Relaxed structures from a DFT study of these cases:
- an O vacancy with added 2 H near the interface of amorphous Al2O3 on bixbyite In2O3(001)
- an O vacancy near the interface of amorphous Al2O3 on bixbyite In2O3(001)

They can include metastable forms and reference structures, such as a clean host or a free molecule. Learned potentials proposed many of the starting structures, and made any amorphous part.

A periodic cell (Al44H2In48O137, charge +3, net moment 1 μB), relaxed in r2SCAN:
231
Lattice="10.1571 0 0 0 10.1571 0 0 0 26.5713" pbc="T T T"
O 6.53 3.978 0.177
O 1.969 4.554 0.236
O 3.86 9.418 0.326
In 0.061 4.98 0.927
In 2.653 7.712 0.851
In 0.19 9.784 1.009
In 7.881 2.655 1.106
In 5.242 5.37 1.136
In 7.548 7.712 1.084
In 5.274 0.53 1.202
In 2.697 2.795 1.169
O 9.3 1.191 2.089
O 1.137 6.378 2.127
O 6.282 9.067 2.118
O 4.175 4.028 2.324
O 3.948 6.761 2.286
O 9.027 8.617 2.436
O 1.692 9.105 2.379
O 3.653 1.299 2.526
O 8.787 4.114 2.467
O 6.717 6.289 2.485
O 6.499 1.69 2.619
O 1.433 3.551 2.722
In 7.806 0.074 3.279
In 2.602 5.232 3.256
In 9.96 2.63 3.596
In 0.446 7.74 3.562
In 5.469 7.732 3.575
In 4.918 2.604 3.703
In 2.639 0.086 3.895
In 7.793 5.212 3.952
O 1.294 1.612 4.791
O 6.463 3.646 4.759
O 9.063 6.803 4.753
O 3.987 8.684 4.76
O 6.763 9.17 4.846
O 8.709 1.24 4.854
O 1.734 6.336 4.879
O 3.628 4.076 5.093
O 6.287 6.449 5.225
O 1.199 9.069 5.179
O 4.091 1.298 5.261
O 9.202 3.995 5.297
In 2.61 2.556 6.117
In 5.288 4.822 6.106
In 0.096 0.44 6.182
In 7.727 2.627 6.184
In 0.105 5.697 6.152
In 2.6 7.823 6.191
In 7.756 7.793 6.175
In 5.221 9.944 6.187
H 0.249 3.469 6.429
H 5.023 7.048 6.472
O 0.969 3.826 7.014
O 4.362 6.596 7.043
O 6.294 1.356 7.207
O 9.197 9.067 7.191
O 8.713 6.34 7.538
O 1.706 1.284 7.575
O 9.081 1.692 7.625
O 6.61 4.09 7.573
O 1.388 6.704 7.645
O 6.408 8.747 7.615
O 3.627 9.17 7.557
In 7.757 0.126 8.437
In 2.662 5.282 8.59
In 9.95 7.762 8.803
In 0.422 2.588 8.859
In 5.669 2.643 8.883
In 4.919 7.92 8.886
In 2.668 0.164 9.108
In 7.746 5.26 9.107
O 3.997 1.821 9.827
O 9.079 3.656 9.866
O 1.646 4.082 9.92
O 3.674 6.469 9.931
O 6.433 6.846 9.87
O 1.347 8.735 9.868
O 6.82 1.245 9.987
O 8.743 9.197 9.953
O 6.385 4.078 10.322
O 9.188 6.418 10.32
O 1.275 1.331 10.377
O 4.074 9.238 10.359
In 7.807 2.724 11.35
In 0.107 4.893 11.35
In 5.282 5.627 11.344
In 5.19 0.564 11.408
In 2.68 2.687 11.378
In 7.749 7.799 11.351
In 2.678 7.866 11.36
In 0.122 9.982 11.364
O 4.115 4.069 12.143
O 6.296 9.151 12.243
O 1.237 6.454 12.317
O 9.188 1.382 12.386
O 6.408 1.855 12.642
O 6.82 6.371 12.64
O 1.341 3.671 12.724
O 8.75 4.142 12.676
O 4.042 6.897 12.675
O 9.119 8.76 12.682
O 1.695 9.222 12.677
O 3.626 1.338 12.825
In 2.716 5.301 13.4
In 7.68 0.15 13.471
In 4.927 2.783 13.896
In 0.436 7.727 13.877
In 9.992 2.76 13.976
In 5.502 7.763 13.988
In 7.88 5.332 14.224
In 2.542 0.114 14.325
O 3.819 4.297 14.81
O 8.926 7.005 14.914
O 6.981 8.973 14.892
O 4.156 9.097 14.999
O 1.071 1.477 15.111
O 6.72 3.602 15.093
O 8.686 1.162 15.199
O 5.819 1.273 15.169
O 2.097 6.36 15.214
O 6.081 6.154 15.276
O 9.368 4.203 15.384
O 1.105 8.981 15.442
Al 7.26 2.034 15.804
Al 8.012 8.115 15.969
Al 4.777 0.206 16.078
Al 10.145 0.219 16.129
O 3.347 1.233 16.272
Al 6.037 4.751 16.299
Al 3.1 4.973 16.307
O 1.636 3.941 16.453
Al 1.732 7.351 16.698
Al 1.918 2.155 16.788
Al 0.077 4.81 16.794
O 9.134 9.101 16.937
O 4.632 4.099 17.145
O 0.186 6.543 17.255
O 7.05 7.631 17.349
O 7.494 4.891 17.392
O 5.647 9.989 17.523
O 0.619 1.135 17.561
O 7.329 2.114 17.556
O 3.039 6.258 17.578
O 1.452 8.591 17.989
O 9.802 3.989 18.402
Al 7.485 6.326 18.406
Al 9.856 8.149 18.359
O 2.427 2.836 18.531
Al 8.034 3.498 18.457
Al 5.878 8.431 18.486
Al 4.155 3.241 18.612
Al 6.529 0.878 18.713
O 4.19 8.222 18.942
O 5.963 6.518 19.243
Al 0.734 0.731 19.304
Al 3.792 6.426 19.305
Al 2.589 8.779 19.303
O 5.004 1.836 19.38
O 8.791 6.98 19.436
Al 1.106 3.602 19.504
O 6.837 9.438 19.569
O 9.743 9.532 19.635
O 6.905 3.946 19.713
O 4.205 4.602 19.711
O 2.434 0.301 19.784
O 7.708 1.481 20.018
O 2.188 7.264 20.102
O 0.281 2.194 20.232
Al 5.902 5.302 20.61
O 1.83 4.73 20.667
Al 8.222 9.883 20.659
Al 3.936 1.027 20.775
Al 6.503 2.583 20.918
O 4.376 6.356 21.201
Al 8.5 6.838 21.242
Al 1.541 6.335 21.434
O 3.096 2.445 21.545
Al 3.628 4.241 21.516
O 5.555 1.223 21.73
Al 9.327 2.303 21.666
O 7.25 5.738 21.709
O 5.444 3.941 21.789
O 7.855 8.421 21.791
O 3.735 9.49 21.772
O 9.146 0.561 22.042
O 9.996 6.18 21.957
O 7.794 3.002 22.089
Al 3.997 7.734 22.21
O 0.234 3.4 22.618
O 2.354 7.3 22.743
O 1.474 0.948 22.97
Al 1.921 2.812 22.951
Al 6.903 4.239 23.07
O 2.845 4.462 23.128
Al 2.923 10.146 23.187
Al 6.915 8.317 23.33
Al 10.148 0.05 23.394
Al 9.943 4.99 23.367
Al 5.705 1.187 23.474
O 5.199 7.757 23.528
O 0.105 8.536 23.923
O 6.87 10.024 23.985
O 4.084 0.912 24.13
O 8.411 4.7 24.127
O 6.159 2.724 24.169
O 6.078 5.373 24.17
O 7.928 7.385 24.409
Al 1.736 7.634 24.45
O 0.867 5.844 24.519
O 2.5 9.282 24.616
O 1.722 3.008 24.736
O 9.479 1.003 24.797
Al 4.85 6.407 24.887
Al 2.428 4.785 25.039
Al 7.479 5.806 25.212
O 3.134 6.777 25.349
Al 7.902 0.327 25.364
Al 9.436 7.761 25.357
Al 0.457 2.17 25.595
Al 5.326 3.229 25.624
O 4.217 4.618 25.645
Al 3.205 0.417 25.728
O 6.044 6.755 26.283
O 0.857 8.032 26.308
O 8.591 9.119 26.298
O 4.225 1.966 26.448
O 6.932 1.147 26.521
O 8.781 6.321 26.5
O 1.575 1.083 26.568
O 9.596 3.174 26.567

A periodic cell (Al44H2In48O137, charge +3, net moment 1 μB), relaxed in r2SCAN:
231
Lattice="10.1571 0 0 0 10.1571 0 0 0 26.5713" pbc="T T T"
O 6.522 3.97 0.19
O 1.98 4.596 0.294
O 3.884 9.452 0.287
In 2.669 7.789 0.79
In 0.009 4.995 0.879
In 0.176 9.799 1.001
In 7.893 2.657 1.107
In 5.244 5.37 1.124
In 7.531 7.729 1.07
In 5.287 0.543 1.19
In 2.691 2.767 1.171
O 9.312 1.204 2.086
O 1.008 6.427 2.105
O 6.27 9.075 2.111
O 3.925 6.788 2.197
O 4.172 4.046 2.377
O 9.007 8.639 2.42
O 1.69 9.118 2.36
O 3.671 1.293 2.521
O 8.789 4.115 2.461
O 6.709 6.293 2.465
O 6.522 1.7 2.61
O 1.445 3.51 2.727
In 2.52 5.294 2.999
In 7.805 0.08 3.285
In 9.973 2.624 3.623
In 5.481 7.728 3.577
In 0.408 7.781 3.562
In 4.955 2.589 3.692
In 2.651 0.069 3.899
In 7.779 5.201 3.952
O 3.99 8.668 4.73
O 8.722 1.235 4.848
O 1.327 1.579 4.831
O 6.38 3.676 4.814
O 9.102 6.79 4.75
O 6.771 9.164 4.834
O 1.876 6.115 4.903
O 4.13 1.305 5.236
O 6.338 6.45 5.178
O 1.231 8.981 5.174
O 9.182 3.985 5.276
O 3.561 4.146 5.351
H 2.883 4.888 5.369
In 0.099 0.388 6.182
In 7.716 2.62 6.193
In 5.361 4.976 6.239
In 0.089 5.66 6.159
In 2.686 7.712 6.182
In 7.743 7.775 6.183
In 5.231 9.902 6.192
In 2.666 2.42 6.251
H 0.309 3.401 6.42
O 1.003 3.782 7.009
O 6.294 1.328 7.193
O 9.178 9.053 7.179
O 4.093 6.3 7.276
O 8.687 6.318 7.528
O 3.636 9.119 7.525
O 1.667 1.171 7.61
O 9.086 1.678 7.613
O 6.688 4.066 7.59
O 1.312 6.72 7.613
O 6.408 8.718 7.618
In 7.743 0.118 8.434
In 2.657 5.383 8.597
In 4.899 7.81 8.818
In 9.936 7.758 8.795
In 0.424 2.562 8.864
In 5.637 2.637 8.864
In 2.68 0.1 9.13
In 7.76 5.239 9.128
O 3.995 1.772 9.845
O 9.104 3.645 9.883
O 1.691 4.076 9.856
O 6.434 6.818 9.864
O 1.347 8.703 9.885
O 8.74 9.191 9.945
O 6.816 1.25 9.973
O 3.661 6.448 10.039
O 6.379 4.059 10.326
O 9.197 6.41 10.319
O 4.107 9.186 10.331
O 1.28 1.318 10.384
In 7.802 2.715 11.345
In 0.126 4.886 11.34
In 7.742 7.792 11.339
In 5.196 0.539 11.387
In 2.694 2.673 11.365
In 5.286 5.616 11.36
In 2.703 7.861 11.389
In 0.124 9.97 11.36
O 4.123 4.051 12.155
O 6.298 9.139 12.246
O 1.241 6.442 12.331
O 9.191 1.373 12.383
O 6.412 1.835 12.638
O 6.831 6.366 12.639
O 1.35 3.66 12.702
O 8.759 4.135 12.672
O 4.051 6.887 12.723
O 9.118 8.75 12.675
O 1.697 9.217 12.683
O 3.632 1.322 12.825
In 2.722 5.29 13.403
In 7.684 0.146 13.462
In 4.931 2.775 13.884
In 0.435 7.725 13.871
In 9.995 2.756 13.963
In 5.509 7.766 13.998
In 7.892 5.332 14.217
In 2.548 0.115 14.322
O 3.83 4.293 14.817
O 8.934 7.005 14.921
O 6.987 8.981 14.893
O 4.158 9.1 15.014
O 1.077 1.48 15.109
O 6.731 3.605 15.087
O 8.692 1.163 15.197
O 5.821 1.281 15.173
O 2.103 6.353 15.223
O 6.098 6.16 15.279
O 9.383 4.205 15.38
O 1.11 8.977 15.444
Al 7.267 2.037 15.798
Al 8.017 8.118 15.966
Al 4.777 0.218 16.08
Al 10.149 0.224 16.125
O 3.35 1.242 16.282
Al 6.042 4.751 16.287
Al 3.107 4.987 16.305
O 1.646 3.949 16.462
Al 1.74 7.367 16.689
Al 1.92 2.163 16.784
Al 0.088 4.821 16.787
O 9.138 9.106 16.936
O 4.64 4.112 17.149
O 0.197 6.553 17.261
O 7.051 7.645 17.349
O 7.498 4.9 17.387
O 5.652 10.006 17.523
O 0.62 1.145 17.559
O 7.338 2.124 17.553
O 3.055 6.275 17.578
O 1.458 8.604 17.988
Al 8.041 3.512 18.448
O 9.808 4 18.4
Al 7.48 6.334 18.399
Al 9.863 8.153 18.352
O 2.431 2.841 18.536
Al 5.884 8.452 18.477
Al 4.156 3.251 18.607
Al 6.537 0.892 18.707
O 4.2 8.242 18.947
O 5.955 6.52 19.235
Al 0.739 0.741 19.298
Al 3.815 6.439 19.293
Al 2.596 8.791 19.298
O 5.011 1.851 19.379
O 8.787 6.987 19.432
Al 1.109 3.611 19.499
O 6.844 9.452 19.564
O 9.751 9.539 19.634
O 6.915 3.957 19.711
O 4.206 4.608 19.713
O 2.438 0.313 19.785
O 7.715 1.491 20.017
O 2.2 7.275 20.098
O 0.286 2.205 20.233
Al 5.904 5.306 20.604
Al 8.229 9.896 20.648
O 1.828 4.736 20.673
Al 3.938 1.045 20.766
Al 6.509 2.592 20.91
O 4.382 6.361 21.203
Al 8.499 6.85 21.235
Al 1.539 6.346 21.419
Al 3.632 4.257 21.517
O 3.101 2.456 21.555
O 5.558 1.233 21.723
Al 9.333 2.316 21.662
O 7.25 5.75 21.708
O 5.45 3.949 21.787
O 7.856 8.435 21.781
O 3.736 9.503 21.767
O 9.151 0.574 22.037
O 9.996 6.193 21.955
O 7.798 3.011 22.088
Al 3.993 7.745 22.197
O 0.237 3.409 22.632
O 2.35 7.307 22.732
O 1.475 0.974 22.99
Al 1.931 2.837 22.962
Al 6.903 4.253 23.059
O 2.857 4.478 23.139
Al 2.925 0.008 23.174
Al 6.908 8.339 23.311
Al 10.15 0.065 23.385
Al 9.943 5.004 23.363
Al 5.706 1.208 23.463
O 5.195 7.772 23.519
O 0.108 8.55 23.908
O 6.864 10.042 23.975
O 4.081 0.939 24.116
O 8.408 4.722 24.12
O 6.161 2.739 24.168
O 6.067 5.379 24.164
O 7.925 7.41 24.388
Al 1.732 7.65 24.427
O 0.861 5.856 24.53
O 2.509 9.293 24.603
O 9.478 1.012 24.791
O 1.729 3.043 24.759
Al 4.849 6.428 24.872
Al 2.43 4.813 25.062
Al 7.472 5.838 25.185
O 3.129 6.788 25.332
Al 9.432 7.782 25.34
Al 7.898 0.34 25.351
Al 0.458 2.177 25.579
Al 5.327 3.246 25.619
Al 3.211 0.448 25.703
O 4.216 4.636 25.665
O 6.044 6.769 26.265
O 0.854 8.058 26.292
O 8.586 9.131 26.285
O 4.224 1.986 26.442
O 6.937 1.158 26.515
O 9.592 3.182 26.542
O 8.767 6.345 26.476
O 1.578 1.095 26.554

A periodic cell (Al44H2In48O137, charge +3, net moment 1 μB), relaxed in r2SCAN:
231
Lattice="10.1571 0 0 0 10.1571 0 0 0 26.5713" pbc="T T T"
O 6.537 3.977 0.171
O 1.987 4.582 0.288
O 3.889 9.446 0.29
In 2.671 7.783 0.801
In 0.02 4.99 0.876
In 0.182 9.785 1.015
In 7.895 2.656 1.102
In 5.264 5.366 1.132
In 7.544 7.721 1.077
In 5.291 0.541 1.195
In 2.701 2.76 1.175
O 9.309 1.198 2.077
O 1.026 6.426 2.092
O 6.28 9.072 2.107
O 3.942 6.784 2.2
O 4.186 4.032 2.356
O 8.791 4.12 2.443
O 9.018 8.623 2.435
O 1.696 9.103 2.362
O 3.682 1.29 2.529
O 6.724 6.292 2.47
O 6.524 1.701 2.61
O 1.454 3.513 2.723
In 2.538 5.288 2.992
In 7.809 0.076 3.28
In 9.965 2.636 3.608
In 0.419 7.75 3.584
In 5.488 7.732 3.578
In 4.959 2.593 3.707
In 2.644 0.074 3.895
In 7.807 5.21 3.958
O 3.996 8.69 4.724
O 8.717 1.231 4.84
O 1.294 1.571 4.774
O 6.395 3.683 4.813
O 9.141 6.755 4.795
O 6.773 9.17 4.835
O 1.875 6.13 4.88
O 9.196 3.981 5.246
O 6.348 6.462 5.172
O 1.226 9.002 5.167
O 4.087 1.354 5.274
O 3.591 4.188 5.27
H 2.925 4.938 5.33
In 0.08 0.403 6.166
In 2.54 2.525 6.152
In 7.766 2.642 6.17
In 5.364 4.992 6.222
In 0.142 5.521 6.197
In 2.672 7.718 6.154
In 7.763 7.765 6.17
In 5.221 9.929 6.174
O 6.327 1.338 7.171
O 1.385 4.001 7.241
O 9.152 9.078 7.18
O 4.074 6.292 7.266
O 8.705 6.308 7.538
O 3.623 9.119 7.513
O 1.632 1.2 7.556
O 9.068 1.698 7.642
O 6.738 4.108 7.563
O 1.28 6.824 7.588
O 6.391 8.718 7.604
In 7.724 0.113 8.423
In 2.539 5.397 8.539
In 0.443 2.661 8.78
In 5.759 2.669 8.794
In 4.875 7.802 8.779
In 9.901 7.766 8.77
In 2.578 0.052 9.042
H 3.225 2.694 9.039
In 7.769 5.258 9.128
O 3.82 2.045 9.453
O 9.103 3.646 9.888
O 6.407 6.824 9.867
O 1.307 8.702 9.895
O 6.692 1.212 9.992
O 1.716 4.095 9.991
O 3.616 6.477 9.996
O 8.709 9.203 9.953
O 1.302 1.336 10.347
O 6.388 4.052 10.322
O 9.195 6.418 10.334
O 4.07 9.316 10.299
In 7.801 2.71 11.348
In 5.253 5.611 11.327
In 7.747 7.764 11.343
In 0.12 9.984 11.339
In 0.122 4.887 11.361
In 2.69 7.873 11.371
In 5.23 0.464 11.477
In 2.605 2.67 11.463
O 4.114 4.025 12.148
O 1.238 6.45 12.343
O 6.313 9.082 12.289
O 9.194 1.371 12.38
O 6.812 6.334 12.634
O 6.431 1.808 12.657
O 8.75 4.122 12.682
O 4.046 6.892 12.699
O 9.123 8.749 12.668
O 1.695 9.231 12.676
O 3.648 1.308 12.78
O 1.328 3.678 12.797
In 2.723 5.307 13.415
In 7.72 0.116 13.483
In 4.945 2.784 13.883
In 0.429 7.726 13.871
In 9.97 2.751 13.998
In 5.513 7.739 14.005
In 7.883 5.325 14.22
In 2.538 0.095 14.336
O 3.829 4.286 14.814
O 8.925 7.002 14.914
O 6.982 8.973 14.914
O 4.162 9.092 14.993
O 1.069 1.463 15.113
O 6.724 3.595 15.091
O 8.686 1.156 15.205
O 5.804 1.277 15.176
O 2.116 6.347 15.236
O 6.093 6.146 15.291
O 9.36 4.2 15.399
O 1.103 8.966 15.445
Al 7.253 2.024 15.804
Al 8.017 8.104 15.979
Al 4.775 0.198 16.081
Al 10.15 0.208 16.139
O 3.337 1.213 16.274
Al 6.043 4.739 16.303
Al 3.103 4.968 16.311
O 1.637 3.933 16.456
Al 1.736 7.34 16.707
Al 1.918 2.15 16.792
Al 0.079 4.804 16.801
O 9.137 9.095 16.944
O 4.635 4.093 17.149
O 0.186 6.537 17.261
O 7.497 4.883 17.398
O 7.056 7.626 17.359
O 5.646 9.982 17.525
O 0.618 1.133 17.567
O 7.325 2.109 17.555
O 3.039 6.247 17.594
O 1.455 8.587 17.992
O 9.804 3.982 18.408
Al 7.488 6.317 18.413
Al 9.86 8.143 18.365
O 2.429 2.833 18.534
Al 8.036 3.488 18.461
Al 5.882 8.425 18.491
Al 4.156 3.24 18.616
Al 6.526 0.875 18.711
O 4.192 8.219 18.946
O 5.966 6.517 19.248
Al 0.736 0.732 19.309
Al 3.791 6.423 19.31
Al 2.592 8.779 19.306
O 5.002 1.833 19.377
O 8.795 6.976 19.442
Al 1.11 3.6 19.507
O 6.837 9.44 19.57
O 9.747 9.53 19.638
O 6.907 3.946 19.714
O 4.207 4.599 19.716
O 2.435 0.302 19.785
O 7.71 1.484 20.011
O 2.189 7.265 20.106
O 0.286 2.195 20.24
Al 5.904 5.3 20.611
O 1.83 4.729 20.671
Al 8.225 9.887 20.655
Al 3.94 1.032 20.772
Al 6.512 2.584 20.917
O 4.376 6.354 21.205
Al 8.502 6.841 21.247
Al 1.541 6.334 21.435
Al 3.634 4.244 21.522
O 3.102 2.447 21.552
O 5.562 1.224 21.724
Al 9.339 2.308 21.676
O 7.253 5.739 21.709
O 5.45 3.94 21.789
O 7.855 8.426 21.786
O 3.736 9.493 21.767
O 9.149 0.565 22.039
O 9.998 6.18 21.964
O 7.802 3.005 22.088
Al 3.995 7.736 22.207
O 0.242 3.402 22.636
O 2.352 7.302 22.741
O 1.475 0.961 22.98
Al 1.934 2.825 22.965
Al 6.907 4.244 23.065
O 2.854 4.469 23.135
Al 2.925 10.154 23.177
Al 6.91 8.331 23.32
Al 10.151 0.054 23.388
Al 9.946 4.993 23.375
Al 5.708 1.198 23.467
O 5.198 7.766 23.523
O 0.108 8.539 23.907
O 6.869 10.035 23.978
O 4.082 0.931 24.114
O 8.409 4.711 24.124
O 6.162 2.733 24.163
O 6.072 5.378 24.16
O 7.928 7.399 24.39
Al 1.734 7.643 24.442
O 0.868 5.841 24.534
O 2.509 9.289 24.607
O 9.484 1.004 24.791
O 1.737 3.026 24.758
Al 4.851 6.415 24.881
Al 2.435 4.802 25.064
Al 7.473 5.826 25.195
O 3.134 6.784 25.338
Al 9.432 7.776 25.344
Al 7.904 0.335 25.357
Al 0.465 2.166 25.586
Al 5.331 3.24 25.618
Al 3.215 0.442 25.708
O 4.221 4.63 25.654
O 6.05 6.761 26.267
O 0.859 8.049 26.285
O 8.59 9.126 26.29
O 4.23 1.98 26.439
O 6.937 1.159 26.509
O 9.597 3.178 26.537
O 8.774 6.339 26.477
O 1.584 1.085 26.561

A periodic cell (Al44H2In48O137, charge +4), relaxed in HSE06:
231
Lattice="10.1571 0 0 0 10.1571 0 0 0 26.5713" pbc="T T T"
O 6.511 3.952 0.204
O 1.974 4.606 0.347
O 3.903 9.497 0.294
In 2.724 7.846 0.752
In 10.139 4.995 0.875
In 0.171 9.805 1.007
In 7.878 2.649 1.12
In 5.271 5.361 1.132
In 7.508 7.745 1.058
In 5.282 0.582 1.225
In 2.695 2.737 1.187
O 9.288 1.193 2.088
O 6.246 9.074 2.117
O 0.898 6.347 2.237
O 3.91 6.783 2.155
O 4.191 4.036 2.351
O 8.959 8.659 2.429
O 1.675 9.092 2.354
O 8.795 4.091 2.461
O 6.727 6.297 2.474
O 3.675 1.293 2.555
O 6.482 1.713 2.655
O 1.491 3.447 2.769
In 2.522 5.26 2.881
In 7.763 0.099 3.286
In 0.326 7.812 3.542
In 9.971 2.604 3.602
In 5.499 7.713 3.572
In 4.899 2.626 3.785
In 2.668 0.023 3.889
In 7.827 5.192 3.952
O 3.994 8.602 4.728
O 1.279 1.489 4.763
O 6.474 3.669 4.799
O 9.184 6.72 4.826
O 6.776 9.141 4.844
O 8.72 1.204 4.85
O 2.052 5.913 4.975
O 6.365 6.441 5.174
O 1.231 8.907 5.156
O 4.057 1.216 5.277
O 9.229 3.947 5.269
O 3.723 3.971 5.294
H 2.668 5.183 5.29
In 2.525 2.493 6.093
In 0.082 0.367 6.157
In 7.773 2.619 6.162
In 5.341 4.958 6.158
In 0.111 5.473 6.245
In 2.693 7.701 6.174
In 7.764 7.738 6.172
In 5.236 9.889 6.176
O 6.345 1.318 7.175
O 9.151 9.057 7.17
O 1.42 3.987 7.266
O 4.066 6.228 7.29
O 1.633 1.187 7.527
O 3.634 9.078 7.522
O 9.073 1.688 7.647
O 6.66 4.102 7.572
O 8.696 6.285 7.556
O 1.256 6.814 7.555
O 6.397 8.697 7.61
In 7.736 0.096 8.416
In 2.501 5.443 8.557
In 5.836 2.634 8.815
In 0.459 2.651 8.771
In 4.883 7.788 8.789
In 9.899 7.77 8.774
In 2.598 0.065 9.02
H 3.2 2.82 9.071
In 7.761 5.247 9.139
O 3.85 2.133 9.263
O 9.129 3.647 9.886
O 6.403 6.806 9.877
O 1.32 8.713 9.861
O 8.724 9.196 9.937
O 6.714 1.184 10.003
O 1.752 4.098 9.977
O 3.607 6.498 9.993
O 1.357 1.354 10.326
O 6.411 4.039 10.33
O 9.204 6.413 10.326
O 4.081 9.348 10.279
In 5.265 5.611 11.347
In 7.752 7.762 11.345
In 0.141 9.995 11.323
In 7.827 2.711 11.366
In 0.13 4.904 11.373
In 2.699 7.891 11.375
In 5.245 0.453 11.497
In 2.608 2.693 11.485
O 4.119 4.038 12.139
O 6.33 9.079 12.285
O 9.217 1.374 12.363
O 1.246 6.468 12.377
O 6.823 6.332 12.629
O 9.128 8.763 12.63
O 1.717 9.264 12.627
O 3.664 1.326 12.748
O 6.449 1.802 12.654
O 8.761 4.131 12.678
O 4.054 6.894 12.692
O 1.329 3.709 12.778
In 2.735 5.33 13.446
In 7.739 0.11 13.481
In 4.959 2.771 13.887
In 0.404 7.767 13.861
In 9.982 2.768 13.994
In 5.518 7.739 14.017
In 7.885 5.324 14.225
In 2.521 0.111 14.336
O 3.811 4.238 14.803
O 8.929 6.997 14.899
O 7.003 8.959 14.899
O 4.173 9.118 14.943
O 1.076 1.527 15.109
O 6.729 3.59 15.089
O 8.682 1.161 15.19
O 5.808 1.276 15.175
O 6.09 6.124 15.281
O 2.2 6.338 15.303
O 1.016 9.088 15.319
O 9.354 4.192 15.39
Al 7.253 2.021 15.807
Al 8.03 8.096 15.978
Al 4.775 0.192 16.07
Al 10.132 0.229 16.114
O 3.331 1.195 16.247
Al 6.064 4.728 16.315
Al 3.129 4.906 16.327
O 1.633 3.919 16.465
Al 1.92 2.136 16.782
Al 0.061 4.752 16.811
Al 1.776 7.159 16.838
O 9.148 9.086 16.937
O 4.655 4.062 17.146
O 0.175 6.477 17.273
O 7.508 4.868 17.413
O 7.065 7.606 17.353
O 5.642 9.97 17.519
O 0.632 1.111 17.557
O 7.325 2.096 17.556
O 3.047 6.134 17.673
O 1.477 8.524 17.955
O 9.803 3.943 18.415
Al 7.505 6.309 18.421
Al 9.861 8.152 18.353
O 2.442 2.82 18.531
Al 8.036 3.462 18.478
Al 5.892 8.413 18.485
Al 4.168 3.229 18.629
Al 6.523 0.864 18.713
O 4.2 8.183 18.923
Al 0.752 0.731 19.304
O 5.987 6.503 19.261
Al 2.605 8.759 19.284
O 5.003 1.814 19.381
Al 3.813 6.399 19.354
O 8.809 6.98 19.441
Al 1.126 3.587 19.509
O 6.851 9.432 19.557
O 9.767 9.527 19.623
O 6.916 3.928 19.729
O 4.236 4.576 19.74
O 2.446 0.277 19.771
O 7.715 1.474 20.011
O 2.21 7.266 20.117
O 0.303 2.184 20.246
Al 5.924 5.284 20.622
Al 8.241 9.881 20.645
O 1.846 4.724 20.664
Al 3.944 1.024 20.779
Al 6.524 2.572 20.931
O 4.387 6.348 21.212
Al 8.516 6.838 21.247
Al 1.561 6.323 21.437
Al 3.648 4.224 21.534
O 3.105 2.434 21.567
O 5.565 1.221 21.731
Al 9.354 2.299 21.68
O 7.274 5.729 21.714
O 5.467 3.934 21.81
O 7.865 8.424 21.784
O 3.737 9.497 21.781
O 9.171 0.554 22.037
O 10.017 6.183 21.965
O 7.814 2.987 22.102
Al 4 7.737 22.208
O 0.247 3.404 22.639
O 2.363 7.299 22.744
O 1.478 0.974 23.022
Al 1.937 2.834 22.982
Al 6.926 4.239 23.072
O 2.852 4.466 23.137
Al 2.928 0.005 23.187
Al 6.918 8.338 23.317
Al 10.154 0.061 23.405
Al 9.964 5 23.373
Al 5.71 1.205 23.471
O 5.211 7.753 23.518
O 0.128 8.549 23.936
O 6.865 10.038 23.987
O 4.082 0.947 24.118
O 8.426 4.727 24.126
O 6.171 2.728 24.183
O 6.087 5.364 24.178
O 7.94 7.421 24.397
Al 1.746 7.647 24.433
O 0.876 5.854 24.547
O 2.523 9.293 24.622
O 9.474 1.01 24.803
O 1.719 3.06 24.781
Al 4.857 6.406 24.877
Al 2.424 4.815 25.093
Al 7.488 5.851 25.178
O 3.143 6.799 25.347
Al 7.894 0.339 25.366
Al 9.447 7.785 25.36
Al 0.45 2.18 25.591
Al 5.322 3.256 25.617
Al 3.221 0.473 25.703
O 4.21 4.646 25.658
O 6.053 6.758 26.27
O 0.865 8.049 26.333
O 8.596 9.132 26.298
O 4.217 1.999 26.445
O 6.942 1.138 26.547
O 8.767 6.353 26.484
O 1.575 1.099 26.564
O 9.585 3.177 26.561
